Relaxed point defects in NbKW6S14 (P-6)

Each is one defect in a periodic cell, named by the atoms that it adds and removes. Nearby atoms may have rearranged, and its site needn't be the most stable one. Unless it was free, the lattice is the bulk crystal's, which may come from another functional.

One interstitial W atom (K3Nb3S42W19, charge +4), loosely relaxed in r2SCAN+rVV10:
67
Lattice="8.4564 0 -8.0969 -4.2282 7.3235 -8.0969 4.2282 7.3235 8.0969" pbc="T T T"
K 4.175 7.234 -12.174
S 7.171 11.347 -9.888
S 5.456 5.822 -9.661
S 2.344 6.969 -9.651
S 4.773 9.156 -9.731
S 6.043 2.759 -9.649
S -0.61 8.047 -9.636
W 6.634 9.468 -8.251
W 7.841 3.135 -8.088
W 4.842 4.134 -8.091
W 1.817 5.214 -8.093
W 7.286 6.183 -8.131
W -1.179 6.277 -8.112
Nb 4.232 7.348 -8.139
W 1.185 8.376 -8.082
W 3.612 10.499 -8.11
W 5.985 12.555 -8.14
S 7.826 8.064 -6.667
S 7.28 11.144 -6.657
S -2.978 5.839 -6.587
S 5.501 5.874 -6.573
S 4.893 9.131 -6.602
S 6.57 14.251 -6.559
S 9.075 1.774 -6.53
S 6.044 2.763 -6.518
S 3.041 3.844 -6.521
S 0.011 4.892 -6.537
S 8.47 4.86 -6.527
S 2.382 6.969 -6.541
S -0.617 8.02 -6.53
S 1.824 10.1 -6.528
S 4.242 12.209 -6.537
K 4.365 7.282 -4.073
W -0.033 9.685 -2.521
S -0.777 7.812 -1.686
S 0.019 4.794 -1.589
S 8.395 4.908 -1.581
S 2.36 6.926 -1.613
S 10.788 7 -1.578
S 4.908 9.127 -1.583
S 1.962 10.122 -1.601
S 4.28 12.249 -1.572
S 1.282 13.248 -1.629
S 0.633 1.791 -1.549
S 6.025 2.784 -1.546
S 3.045 3.826 -1.547
S 5.47 5.876 -1.543
S 7.839 8.03 -1.544
S 7.27 11.158 -1.55
W 1.185 8.404 -0.102
W 0.633 11.492 -0.12
W 2.436 2.115 0.019
W 4.843 4.158 0.021
W 1.786 5.187 -0.016
W 7.258 6.282 0.01
Nb 4.223 7.337 -0.018
W 9.64 8.377 0.01
W 6.673 9.436 0.012
W 3.699 10.512 -0.039
Nb 0.005 14.627 -0.023
S 2.314 6.979 1.492
S 1.814 10.103 1.465
S 3.029 3.849 1.574
S 5.461 5.899 1.571
S 7.842 8.029 1.574
S 4.85 9.141 1.552
K 4.166 7.437 4.016

One interstitial W atom (K3Nb3S42W19, charge -2, atomic moments summing to 3.1 μB), relaxed in r2SCAN+rVV10:
67
Lattice="8.4564 0 -8.0969 -4.2282 7.3235 -8.0969 4.2282 7.3235 8.0969" pbc="T T T"
K 4.22 7.328 -12.143
S 6.044 2.768 -9.662
S 5.477 5.891 -9.673
S 2.363 6.96 -9.656
S -0.622 8.031 -9.652
S 4.841 9.14 -9.652
S 7.256 11.185 -9.638
W 7.842 3.165 -8.104
W 4.845 4.165 -8.116
W 1.823 5.169 -8.118
W -1.218 6.274 -8.107
W 7.274 6.281 -8.116
Nb 4.23 7.33 -8.092
W 1.179 8.374 -8.097
W 6.654 9.439 -8.098
W 3.612 10.481 -8.07
W 6.02 12.538 -8.077
S -0.015 4.835 -6.621
S 8.464 4.894 -6.553
S 5.496 5.875 -6.552
S 7.855 8.034 -6.562
S 9.077 1.815 -6.534
S 6.04 2.785 -6.548
S 3.045 3.857 -6.548
S -2.976 5.895 -6.528
S 2.333 6.939 -6.55
S -0.623 8.02 -6.546
S 4.852 9.126 -6.508
S 1.81 10.095 -6.518
S 7.274 11.167 -6.534
S 4.221 12.203 -6.506
S 6.584 14.291 -6.524
K 4.187 7.095 -4.097
W 3.59 10.482 -2.983
S 4.906 9.048 -1.767
S 1.709 10.09 -1.757
S 4.259 12.303 -1.812
S 0.624 1.811 -1.567
S 3.046 3.842 -1.561
S 0.001 4.879 -1.577
S 5.503 5.859 -1.57
S 2.347 6.95 -1.607
S 10.806 6.955 -1.555
S -0.648 8.031 -1.584
S 7.274 11.162 -1.607
S 1.24 13.221 -1.595
S 6.051 2.772 -1.547
S 8.457 4.876 -1.542
S 7.844 8.029 -1.547
Nb 4.224 7.33 -0.054
W 1.18 8.372 -0.055
W 3.596 10.48 -0.124
Nb 0 0.008 0
W 2.432 2.119 0.001
W 4.849 4.162 0.004
W 1.803 5.216 -0.02
W 7.273 6.278 0.007
W 9.644 8.375 0.004
W 6.674 9.473 -0.002
W 0.624 11.529 0.005
S 2.359 6.978 1.521
S 4.818 9.165 1.479
S 1.848 10.101 1.476
S 3.032 3.856 1.553
S 5.468 5.903 1.553
S 7.831 8.044 1.556
K 4.222 7.377 4.019

One interstitial W atom (K3Nb3S42W19, charge -4, atomic moments summing to 1.4 μB), relaxed in r2SCAN+rVV10:
67
Lattice="8.4564 0 -8.0969 -4.2282 7.3235 -8.0969 4.2282 7.3235 8.0969" pbc="T T T"
K 4.354 7.337 -12.144
S 6.033 2.758 -9.665
S 5.476 5.861 -9.664
S 2.358 6.967 -9.664
S -0.606 8.028 -9.655
S 4.838 9.149 -9.654
S 7.262 11.167 -9.706
Nb 8.454 0 -8.093
W 7.833 3.158 -8.116
W 4.831 4.144 -8.1
W 1.807 5.221 -8.093
W -1.174 6.284 -8.096
W 7.308 6.269 -8.127
Nb 4.234 7.332 -8.103
W 1.186 8.374 -8.079
W 6.702 9.429 -8.125
W 3.577 10.485 -8.082
W 6.034 12.531 -8.1
S 5.499 5.877 -6.558
S 7.869 8.02 -6.583
S 7.266 11.151 -6.555
S 9.073 1.814 -6.535
S 6.045 2.77 -6.543
S 3.03 3.847 -6.531
S -0.007 4.872 -6.538
S 8.438 4.872 -6.548
S -2.972 5.855 -6.546
S 2.37 6.965 -6.512
S -0.608 8.025 -6.508
S 4.875 9.139 -6.549
S 1.794 10.086 -6.498
S 4.238 12.199 -6.527
S 6.584 14.274 -6.525
K 4.445 7.342 -4.084
W 1.136 8.391 -2.953
S -0.767 7.99 -1.879
S 1.832 10.191 -1.852
S 2.396 6.914 -1.779
S 0.631 1.796 -1.571
S 6.023 2.766 -1.56
S 3.031 3.84 -1.551
S 0.001 4.87 -1.615
S 8.454 4.873 -1.552
S 10.808 6.955 -1.564
S 7.827 8.023 -1.551
S 4.852 9.136 -1.596
S 7.253 11.174 -1.566
S 4.236 12.21 -1.566
S 1.255 13.209 -1.561
S 5.481 5.88 -1.548
W 1.142 8.386 -0.091
W 2.442 2.105 0.009
W 4.841 4.155 0.008
W 1.749 5.203 -0.01
W 7.273 6.27 0.011
Nb 4.21 7.36 -0.012
W 9.636 8.367 0.003
W 6.653 9.451 -0.001
W 3.616 10.462 -0.015
W 0.603 11.45 -0.023
S 2.299 6.99 1.497
S 1.801 10.04 1.496
S 3.026 3.855 1.563
S 5.462 5.89 1.559
S 7.829 8.034 1.561
S 4.845 9.128 1.561
K 4.167 7.285 4.021

One interstitial W atom (K3Nb3S42W19, charge +3, atomic moments summing to 2.6 μB), loosely relaxed in r2SCAN+rVV10:
67
Lattice="8.4564 0 -8.0969 -4.2282 7.3235 -8.0969 4.2282 7.3235 8.0969" pbc="T T T"
K 4.304 7.35 -12.157
S 6.066 2.798 -9.675
S 2.397 7.038 -9.654
S -0.587 8.103 -9.665
S 7.212 11.184 -9.662
S 5.493 5.927 -9.647
S 4.848 9.161 -9.616
W 1.834 5.246 -8.151
W -1.184 6.315 -8.175
W 7.848 3.182 -8.101
W 4.864 4.187 -8.125
W 7.28 6.295 -8.088
Nb 4.244 7.359 -8.059
W 1.195 8.399 -8.072
W 6.658 9.465 -8.069
W 6.03 12.565 -8.089
W 3.624 10.507 -8.049
S 6.043 2.793 -6.556
S 3.03 3.835 -6.613
S -0.002 4.891 -6.641
S -2.955 5.894 -6.597
S -0.628 8.018 -6.552
S 7.303 11.212 -6.556
S 9.077 1.816 -6.547
S 8.467 4.897 -6.529
S 5.5 5.892 -6.532
S 2.353 6.966 -6.531
S 7.863 8.051 -6.541
S 4.854 9.156 -6.463
S 1.825 10.124 -6.491
S 4.232 12.246 -6.51
S 6.598 14.321 -6.549
K 3.666 5.554 -4.069
W 3.587 10.526 -3.026
S 4.864 9.087 -1.706
S 4.304 12.317 -1.677
S 0.64 1.848 -1.567
S 0 4.903 -1.558
S 5.509 5.869 -1.561
S 2.332 6.952 -1.594
S 10.804 6.967 -1.578
S -0.667 8.041 -1.555
S 7.877 8.019 -1.594
S 1.754 10.072 -1.642
S 7.312 11.216 -1.619
S 1.246 13.251 -1.639
S 6.061 2.803 -1.513
S 3.053 3.849 -1.52
S 8.456 4.888 -1.537
Nb 4.216 7.323 -0.064
W 6.674 9.474 -0.099
W 3.622 10.51 -0.116
W 0.613 11.528 -0.077
Nb 0.007 0.023 -0.036
W 2.436 2.129 0.01
W 4.856 4.187 0.036
W 1.801 5.23 0
W 7.278 6.306 -0.002
W 1.169 8.368 -0.046
W 9.655 8.4 -0.025
S 4.851 9.167 1.438
S 2.36 6.995 1.529
S 7.834 8.085 1.51
S 1.833 10.13 1.455
S 3.029 3.864 1.574
S 5.477 5.941 1.56
K 4.158 7.505 4.018

One interstitial W atom (K3Nb3S42W19, charge +1, atomic moments summing to 4.1 μB), loosely relaxed in r2SCAN+rVV10:
67
Lattice="8.4564 0 -8.0969 -4.2282 7.3235 -8.0969 4.2282 7.3235 8.0969" pbc="T T T"
K 4.27 7.346 -12.154
S 6.051 2.766 -9.671
S 5.484 5.893 -9.67
S 2.375 6.997 -9.668
S -0.607 8.066 -9.664
S 7.22 11.177 -9.652
S 4.843 9.141 -9.633
W 7.841 3.164 -8.108
W 4.848 4.16 -8.129
W 1.823 5.214 -8.147
W -1.204 6.3 -8.14
W 7.278 6.279 -8.114
Nb 4.234 7.327 -8.085
W 1.185 8.378 -8.086
W 6.655 9.44 -8.085
W 3.614 10.48 -8.058
W 6.024 12.54 -8.071
S 6.038 2.784 -6.554
S 3.029 3.844 -6.583
S -0.01 4.857 -6.635
S -2.968 5.881 -6.562
S 5.5 5.861 -6.56
S 7.862 8.028 -6.557
S 9.076 1.814 -6.543
S 8.461 4.888 -6.549
S 2.341 6.937 -6.547
S -0.63 8.017 -6.55
S 4.853 9.12 -6.491
S 1.811 10.096 -6.505
S 7.285 11.172 -6.538
S 4.221 12.208 -6.497
S 6.586 14.299 -6.526
K 4.186 6.929 -4.082
W 3.59 10.477 -3.062
S 4.911 9.052 -1.716
S 1.697 10.095 -1.692
S 4.261 12.311 -1.672
S 0.628 1.818 -1.568
S 3.05 3.846 -1.554
S 0 4.88 -1.576
S 5.506 5.85 -1.55
S 2.337 6.941 -1.601
S 10.801 6.95 -1.557
S -0.654 8.032 -1.575
S 7.862 8.004 -1.568
S 7.287 11.176 -1.61
S 1.231 13.233 -1.605
S 6.051 2.782 -1.526
S 8.453 4.875 -1.525
W 1.176 8.366 -0.054
W 6.67 9.448 -0.056
W 3.607 10.487 -0.124
Nb -0.004 0.01 -0.011
W 2.432 2.121 -0.001
W 4.844 4.164 0.024
W 1.8 5.211 -0.016
W 7.272 6.283 0.019
Nb 4.215 7.317 -0.049
W 9.645 8.377 -0.005
W 0.6 11.512 -0.04
S 2.351 6.975 1.523
S 7.828 8.061 1.543
S 4.828 9.16 1.458
S 1.842 10.108 1.459
S 3.022 3.853 1.563
S 5.462 5.91 1.566
K 4.173 7.429 4.021

One interstitial W atom (K3Nb3S42W19, charge -1, atomic moments summing to 2.4 μB), relaxed in r2SCAN+rVV10:
67
Lattice="8.4564 0 -8.0969 -4.2282 7.3235 -8.0969 4.2282 7.3235 8.0969" pbc="T T T"
K 4.237 7.374 -12.139
S 6.06 2.77 -9.663
S 5.48 5.899 -9.685
S 2.353 6.984 -9.678
S -0.634 8.029 -9.646
S 4.842 9.15 -9.639
S 7.237 11.195 -9.608
Nb 8.459 0.021 -8.074
W 7.847 3.18 -8.103
W 4.847 4.17 -8.136
W 1.813 5.199 -8.148
W -1.222 6.279 -8.086
W 7.27 6.292 -8.121
Nb 4.223 7.331 -8.102
W 1.175 8.383 -8.101
W 6.639 9.447 -8.069
W 3.607 10.486 -8.067
W 6.018 12.549 -8.052
S 3.025 3.838 -6.601
S 0.014 4.889 -6.576
S 8.476 4.915 -6.561
S 5.494 5.875 -6.572
S 2.331 6.949 -6.569
S 9.086 1.842 -6.529
S 6.042 2.807 -6.547
S -2.973 5.914 -6.498
S -0.625 8.042 -6.546
S 7.844 8.029 -6.548
S 4.827 9.115 -6.494
S 1.795 10.108 -6.528
S 7.239 11.172 -6.495
S 4.202 12.218 -6.504
S 6.586 14.303 -6.498
K 4.087 6.769 -4.098
W 3.635 10.256 -2.761
S 5.222 8.862 -2.03
S 1.637 10.123 -1.672
S 4.234 12.225 -1.676
S 0.623 1.816 -1.556
S 3.043 3.853 -1.576
S -0.004 4.892 -1.584
S 5.528 5.84 -1.592
S 2.317 6.985 -1.635
S 7.933 8 -1.572
S -0.669 8.052 -1.572
S 7.282 11.182 -1.627
S 1.225 13.226 -1.565
S 6.05 2.777 -1.549
S 8.472 4.875 -1.534
S 10.828 6.954 -1.535
Nb 4.242 7.362 -0.144
W 6.705 9.434 -0.09
W 2.431 2.137 -0.002
W 4.846 4.173 -0.008
W 1.806 5.236 -0.042
W 7.284 6.287 -0.007
W 1.155 8.389 -0.049
W 9.667 8.381 0.015
W 3.507 10.547 -0.046
W 0.582 11.541 0.045
S 4.822 9.177 1.389
S 3.03 3.883 1.539
S 5.444 5.946 1.506
S 2.392 7.003 1.476
S 7.827 8.052 1.538
S 1.781 10.1 1.544
K 4.225 7.427 4.001

One interstitial W atom (K3Nb3S42W19, charge -5, atomic moments summing to 0.6 μB), loosely relaxed in r2SCAN+rVV10:
67
Lattice="8.4564 0 -8.0969 -4.2282 7.3235 -8.0969 4.2282 7.3235 8.0969" pbc="T T T"
K 4.389 7.336 -12.143
S 6.037 2.759 -9.668
S 5.482 5.856 -9.66
S 2.362 6.966 -9.673
S -0.603 8.029 -9.664
S 4.838 9.15 -9.656
S 7.259 11.168 -9.708
Nb 8.454 0 -8.096
W 7.834 3.166 -8.118
W 4.811 4.128 -8.103
W 1.807 5.219 -8.099
W -1.165 6.29 -8.098
W 7.323 6.327 -8.137
Nb 4.235 7.33 -8.107
W 1.187 8.376 -8.084
W 6.707 9.425 -8.127
W 3.571 10.487 -8.083
W 6.034 12.543 -8.103
S 8.432 4.887 -6.552
S 5.508 5.873 -6.573
S 4.872 9.138 -6.55
S 7.26 11.157 -6.556
S 9.075 1.82 -6.541
S 6.049 2.771 -6.546
S 3.02 3.85 -6.522
S -0.009 4.868 -6.545
S -2.968 5.854 -6.548
S 2.371 6.964 -6.515
S -0.601 8.027 -6.505
S 7.86 8.039 -6.546
S 1.794 10.078 -6.491
S 4.241 12.199 -6.526
S 6.586 14.279 -6.522
K 4.439 7.33 -4.09
W 1.134 8.364 -2.952
S -0.779 7.993 -1.916
S 2.389 6.923 -1.774
S 1.804 10.161 -1.842
S 0.633 1.803 -1.569
S 6.025 2.764 -1.571
S 0 4.885 -1.616
S 8.455 4.872 -1.557
S 10.809 6.959 -1.572
S 7.826 8.023 -1.554
S 4.843 9.129 -1.59
S 7.242 11.173 -1.583
S 4.23 12.205 -1.569
S 1.258 13.203 -1.562
S 3.032 3.849 -1.548
S 5.479 5.876 -1.549
W 2.449 2.103 0.007
W 4.852 4.146 0.008
W 1.759 5.238 -0.012
W 7.274 6.267 0.009
Nb 4.189 7.345 -0.01
W 1.152 8.344 -0.033
W 9.64 8.367 0.001
W 6.655 9.456 -0.003
W 3.594 10.46 -0.016
W 0.596 11.443 -0.025
S 2.316 6.977 1.545
S 1.788 10.041 1.511
S 3.026 3.86 1.559
S 5.464 5.885 1.56
S 7.828 8.033 1.56
S 4.842 9.123 1.556
K 4.199 7.286 4.028

One interstitial S atom (K3Nb3S43W18, charge +2), loosely relaxed in r2SCAN+rVV10:
67
Lattice="8.4564 0 -8.0969 -4.2282 7.3235 -8.0969 4.2282 7.3235 8.0969" pbc="T T T"
Nb 4.223 7.323 -15.909
K 4.065 6.77 -12.131
S 2.344 6.971 -9.751
S 4.874 9.142 -9.792
S 5.538 5.884 -9.729
S 7.285 11.21 -9.703
S 6.04 2.778 -9.633
S -0.625 8.032 -9.641
W 4.785 4.215 -8.17
W 1.793 5.226 -8.179
Nb 4.253 7.342 -8.216
W 1.253 8.395 -8.183
W 6.662 9.449 -8.183
W 3.634 10.493 -8.208
W -1.142 6.253 -8.086
W 7.278 6.313 -8.128
W 6.028 12.533 -8.12
W 7.724 3.27 -7.971
S 2.987 3.878 -6.613
S 0.047 4.851 -6.57
S 5.452 5.935 -6.604
S 2.417 6.966 -6.638
S 7.831 8.072 -6.595
S 4.852 9.135 -6.644
S 1.878 10.116 -6.622
S 7.246 11.138 -6.579
S 4.206 12.184 -6.609
S 5.782 2.863 -6.53
S 8.442 5.004 -6.491
S -2.908 5.736 -6.47
S -0.361 7.947 -6.535
S 6.435 14.208 -6.47
S 8.09 1.981 -6.029
S -2.727 8.658 -6.042
K 4.194 7.373 -4.099
S 6.045 2.814 -1.651
S 8.493 4.924 -1.634
S 5.483 5.899 -1.623
S 2.343 6.924 -1.575
S -0.595 8.034 -1.619
S 7.852 8.042 -1.599
S 4.836 9.137 -1.622
S 1.803 10.116 -1.601
S 7.24 11.181 -1.65
S 4.197 12.219 -1.611
S 3.015 3.832 -1.529
S 0.014 4.855 -1.525
S 10.902 7.029 -1.459
S 1.215 13.309 -1.454
S 0.624 1.826 -1.248
W 7.271 6.287 -0.061
W 6.645 9.454 -0.068
W 3.61 10.488 -0.051
W 4.875 4.186 -0.045
W 1.806 5.213 0.04
Nb 4.232 7.331 -0.047
W 1.188 8.38 -0.045
W 9.585 8.382 0.013
W 0.614 11.476 -0.011
W 2.588 2.131 0.117
S 5.501 5.905 1.517
S 2.372 6.999 1.547
S 7.77 8.032 1.518
S 4.852 9.141 1.502
S 1.825 10.077 1.518
S 3.137 3.923 1.593
K 4.302 7.478 4.08

One interstitial S atom (K3Nb3S43W18, charge +1, atomic moments summing to 0.7 μB), loosely relaxed in r2SCAN+rVV10:
67
Lattice="8.4564 0 -8.0969 -4.2282 7.3235 -8.0969 4.2282 7.3235 8.0969" pbc="T T T"
Nb 4.236 7.352 -15.949
K 4.05 6.732 -12.153
S 2.35 6.974 -9.755
S 4.877 9.144 -9.781
S 6.048 2.78 -9.65
S 5.54 5.889 -9.728
S -0.624 8.042 -9.657
S 7.283 11.208 -9.697
W 4.791 4.208 -8.179
W 1.793 5.223 -8.194
Nb 4.251 7.343 -8.211
W 1.247 8.391 -8.185
W 6.663 9.451 -8.172
W 3.635 10.492 -8.198
W -1.145 6.269 -8.103
W 7.277 6.309 -8.123
W 6.03 12.544 -8.124
W 7.72 3.22 -7.967
S 2.987 3.871 -6.632
S 0.044 4.856 -6.59
S 5.45 5.925 -6.606
S 2.41 6.958 -6.643
S 7.832 8.07 -6.588
S 4.852 9.134 -6.633
S 1.872 10.11 -6.618
S 7.252 11.156 -6.578
S 4.21 12.194 -6.609
S 5.789 2.846 -6.545
S 8.432 4.984 -6.496
S -2.902 5.782 -6.497
S -0.379 7.939 -6.546
S 6.46 14.249 -6.497
S 8.103 2.062 -5.875
S -2.696 8.73 -5.89
K 4.181 7.349 -4.102
S 7.243 11.178 -1.662
S 6.046 2.814 -1.644
S 8.491 4.919 -1.631
S 5.475 5.892 -1.622
S 2.337 6.917 -1.569
S -0.596 8.034 -1.608
S 7.853 8.034 -1.618
S 4.831 9.128 -1.633
S 1.799 10.113 -1.601
S 4.195 12.219 -1.627
S 3.009 3.816 -1.51
S 0.011 4.84 -1.505
S 10.912 7.019 -1.475
S 1.201 13.306 -1.47
S 0.623 1.822 -1.268
W 7.269 6.287 -0.067
W 6.644 9.447 -0.085
W 3.611 10.486 -0.062
W 4.872 4.182 -0.039
W 1.806 5.206 0.049
Nb 4.229 7.329 -0.048
W 1.189 8.38 -0.038
W 9.594 8.391 -0.005
W 0.618 11.486 -0.015
W 2.56 2.086 0.122
S 5.5 5.904 1.516
S 7.776 8.035 1.503
S 4.855 9.143 1.492
S 1.83 10.088 1.516
S 3.131 3.9 1.589
S 2.373 6.996 1.553
K 4.306 7.478 4.078

K in place of one Nb atom (K4Nb2S42W18, charge +2), relaxed in r2SCAN+rVV10:
66
Lattice="8.4564 0 -8.0969 -4.2282 7.3235 -8.0969 4.2282 7.3235 8.0969" pbc="T T T"
K 4.209 7.328 -12.249
S 5.467 5.885 -9.678
S 2.339 6.971 -9.673
S 4.844 9.138 -9.675
S 6.097 2.716 -9.619
S -0.722 8.011 -9.618
S 7.277 11.269 -9.62
K 8.448 0.012 -8.089
W 7.91 3.335 -8.099
W 4.863 4.152 -8.106
W 1.853 5.194 -8.105
W -1.088 6.13 -8.099
W 7.246 6.353 -8.105
Nb 4.219 7.331 -8.111
W 1.135 8.36 -8.106
W 6.646 9.488 -8.106
W 3.557 10.451 -8.106
W 5.833 12.528 -8.1
S 6.094 2.72 -6.583
S -0.717 8.011 -6.583
S 7.274 11.265 -6.582
S 9.165 2.135 -6.469
S 3.081 3.847 -6.533
S 0.109 4.82 -6.518
S 8.442 5.03 -6.521
S -2.765 5.648 -6.479
S 5.466 5.886 -6.542
S 2.341 6.972 -6.546
S 7.805 8.091 -6.539
S 4.845 9.137 -6.546
S 1.77 10.06 -6.538
S 4.101 12.147 -6.519
S 6.247 14.22 -6.474
K 4.216 7.335 -4.064
S 0.71 2.129 -1.626
S 5.992 2.743 -1.57
S 3.066 3.953 -1.573
S 8.328 4.832 -1.585
S -0.007 5.026 -1.581
S 5.446 5.884 -1.569
S 10.481 6.9 -1.623
S 2.352 6.993 -1.569
S 7.721 8.028 -1.573
S -0.643 8.092 -1.569
S 4.857 9.117 -1.568
S 1.867 10.017 -1.58
S 7.306 11.162 -1.574
S 4.331 12.138 -1.584
S 1.458 12.974 -1.616
W 2.451 2.295 -0.001
W 4.84 4.172 0.002
W 1.801 5.286 0.003
W 7.203 6.263 0.003
Nb 4.22 7.331 0.007
W 9.465 8.324 -0.001
W 1.175 8.376 0.002
W 6.642 9.456 0.002
W 3.649 10.448 0.003
W 0.739 11.376 -0.001
S 3.066 3.95 1.576
S 5.447 5.883 1.581
S 2.351 6.993 1.582
S 7.724 8.029 1.576
S 4.858 9.118 1.58
S 1.864 10.019 1.583
K 4.218 7.33 4.166

K in place of one Nb atom (K4Nb2S42W18, charge +1, atomic moments summing to 0.9 μB), relaxed in r2SCAN+rVV10:
66
Lattice="8.4564 0 -8.0969 -4.2282 7.3235 -8.0969 4.2282 7.3235 8.0969" pbc="T T T"
K 4.216 7.333 -12.251
S 5.464 5.896 -9.675
S 2.334 6.977 -9.673
S 4.837 9.144 -9.672
S 6.074 2.749 -9.629
S -0.732 8.005 -9.614
S 7.282 11.255 -9.622
W 7.876 3.32 -8.1
W 4.857 4.162 -8.106
W 1.851 5.199 -8.105
W -1.092 6.119 -8.099
W 7.247 6.351 -8.105
K -4.205 7.321 -8.095
Nb 4.213 7.336 -8.111
W 1.126 8.362 -8.106
W 6.643 9.49 -8.106
W 3.55 10.456 -8.105
W 5.858 12.542 -8.1
S 6.071 2.753 -6.573
S -0.727 8.006 -6.588
S 7.279 11.25 -6.58
S 9.159 2.119 -6.476
S 3.07 3.845 -6.537
S 0.111 4.814 -6.52
S 8.438 5.016 -6.526
S -2.758 5.635 -6.471
S 5.463 5.897 -6.544
S 2.335 6.978 -6.546
S 7.805 8.088 -6.541
S 4.837 9.142 -6.547
S 1.763 10.065 -6.54
S 4.11 12.156 -6.528
S 6.286 14.23 -6.485
K 4.214 7.331 -4.066
S 0.704 2.117 -1.624
S 5.986 2.749 -1.567
S 3.065 3.953 -1.574
S 8.336 4.84 -1.575
S -0.011 5.014 -1.577
S 5.449 5.89 -1.57
S 10.515 6.909 -1.614
S 2.35 6.987 -1.569
S 7.74 8.035 -1.567
S -0.643 8.089 -1.566
S 4.855 9.108 -1.57
S 1.867 10.012 -1.576
S 7.295 11.16 -1.569
S 4.333 12.132 -1.581
S 1.467 12.957 -1.627
W 2.43 2.296 -0.001
W 4.838 4.181 0.002
W 1.8 5.281 0.003
W 7.204 6.27 0.003
Nb 4.217 7.328 0.007
W 9.504 8.349 -0.001
W 1.178 8.37 0.003
W 6.634 9.446 0.003
W 3.653 10.439 0.004
W 0.729 11.37 -0.001
S 3.065 3.949 1.577
S 5.449 5.888 1.582
S 2.349 6.987 1.583
S 7.743 8.036 1.57
S 4.856 9.108 1.584
S 1.864 10.014 1.58
K 4.222 7.325 4.169

K in place of one Nb atom (K4Nb2S42W18, charge -1, atomic moments summing to 0.9 μB), relaxed in r2SCAN+rVV10:
66
Lattice="8.4564 0 -8.0969 -4.2282 7.3235 -8.0969 4.2282 7.3235 8.0969" pbc="T T T"
K 4.233 7.325 -12.265
S 5.474 5.893 -9.673
S 2.347 6.964 -9.674
S 4.841 9.133 -9.672
S 6.071 2.751 -9.631
S -0.701 8.006 -9.617
S 7.277 11.228 -9.624
W 7.874 3.294 -8.1
W 4.865 4.153 -8.105
W 1.857 5.189 -8.104
W -1.097 6.135 -8.1
W 7.261 6.342 -8.104
K -4.186 7.312 -8.099
Nb 4.22 7.329 -8.109
W 1.143 8.355 -8.105
W 6.653 9.475 -8.105
W 3.554 10.45 -8.104
W 5.888 12.531 -8.1
S 6.069 2.755 -6.571
S -0.696 8.006 -6.585
S 7.275 11.224 -6.578
S 9.158 2.089 -6.48
S 3.072 3.832 -6.54
S 0.107 4.812 -6.527
S 8.45 4.999 -6.532
S -2.764 5.641 -6.467
S 5.474 5.892 -6.545
S 2.347 6.964 -6.543
S 7.823 8.075 -6.541
S 4.841 9.133 -6.545
S 1.769 10.066 -6.54
S 4.125 12.153 -6.532
S 6.321 14.229 -6.494
K 4.224 7.322 -4.069
S 0.704 2.09 -1.622
S 5.993 2.749 -1.565
S 3.073 3.936 -1.572
S 8.351 4.836 -1.569
S 0 4.998 -1.57
S 5.459 5.887 -1.573
S 10.548 6.907 -1.606
S 2.363 6.976 -1.572
S 7.756 8.025 -1.565
S -0.626 8.076 -1.565
S 4.861 9.099 -1.574
S 1.868 10.012 -1.568
S 7.297 11.147 -1.566
S 4.331 12.13 -1.574
S 1.463 12.962 -1.634
W 2.439 2.263 -0.001
W 4.845 4.187 0.003
W 1.813 5.271 0.003
W 7.212 6.266 0.003
Nb 4.226 7.321 0.007
W 1.195 8.355 0.003
W 9.53 8.351 -0.001
W 6.637 9.428 0.003
W 3.661 10.429 0.004
W 0.715 11.382 -0.001
S 3.072 3.931 1.575
S 5.459 5.887 1.586
S 2.363 6.976 1.586
S 7.76 8.026 1.569
S 4.861 9.099 1.587
S 1.865 10.014 1.572
K 4.233 7.318 4.184

K in place of one W atom (K4Nb3S42W17, charge +1), relaxed in r2SCAN+rVV10:
66
Lattice="8.4564 0 -8.0969 -4.2282 7.3235 -8.0969 4.2282 7.3235 8.0969" pbc="T T T"
K 4.272 7.203 -12.124
S 5.635 2.671 -9.731
S 2.426 6.941 -9.66
S -0.475 7.955 -9.67
S 4.854 9.122 -9.671
S 7.244 11.239 -9.663
S 5.56 5.782 -9.61
K 7.813 3.144 -8.097
W 4.646 4.087 -8.095
W 1.787 5.211 -8.092
W -1.128 6.247 -8.096
W 7.373 6.458 -8.105
Nb 4.28 7.307 -8.097
W 1.267 8.345 -8.092
W 6.654 9.509 -8.105
W 3.619 10.473 -8.098
W 6.016 12.583 -8.096
S 5.567 5.785 -6.59
S 6.575 14.374 -6.57
S 5.638 2.672 -6.456
S 2.904 3.835 -6.506
S 0.008 4.869 -6.521
S 8.582 5.247 -6.466
S -2.92 5.822 -6.523
S 2.433 6.942 -6.522
S -0.478 7.954 -6.518
S 7.856 8.179 -6.531
S 4.86 9.126 -6.533
S 1.822 10.095 -6.535
S 7.247 11.233 -6.54
S 4.228 12.196 -6.531
K 4.375 7.262 -4.078
S 0.897 1.557 -1.652
S 0.125 5.243 -1.651
S 6.049 2.768 -1.559
S 8.456 4.874 -1.564
S 5.439 5.819 -1.564
S 2.419 7.087 -1.592
S 7.675 7.952 -1.568
S -0.604 8.178 -1.588
S 4.809 9.138 -1.582
S 1.82 10.147 -1.583
S 7.132 11.16 -1.584
S 4.24 12.197 -1.574
S 1.308 13.154 -1.579
S 2.953 3.823 -1.519
S 10.801 7.055 -1.516
W 2.55 1.945 0.001
W 4.808 4.124 0
W 1.842 5.4 -0.015
W 7.209 6.213 0.003
Nb 4.243 7.338 -0.006
W 9.406 8.335 0.006
W 1.209 8.464 -0.014
W 6.569 9.425 0.002
W 3.603 10.496 -0.004
W 0.618 11.496 -0.006
Nb 0.12 14.568 0.004
S 2.946 3.83 1.51
S 5.432 5.823 1.566
S 2.407 7.086 1.561
S 7.672 7.952 1.575
S 4.802 9.134 1.579
S 1.817 10.141 1.566
S 0.894 1.554 1.659
K 4.209 7.25 4.054
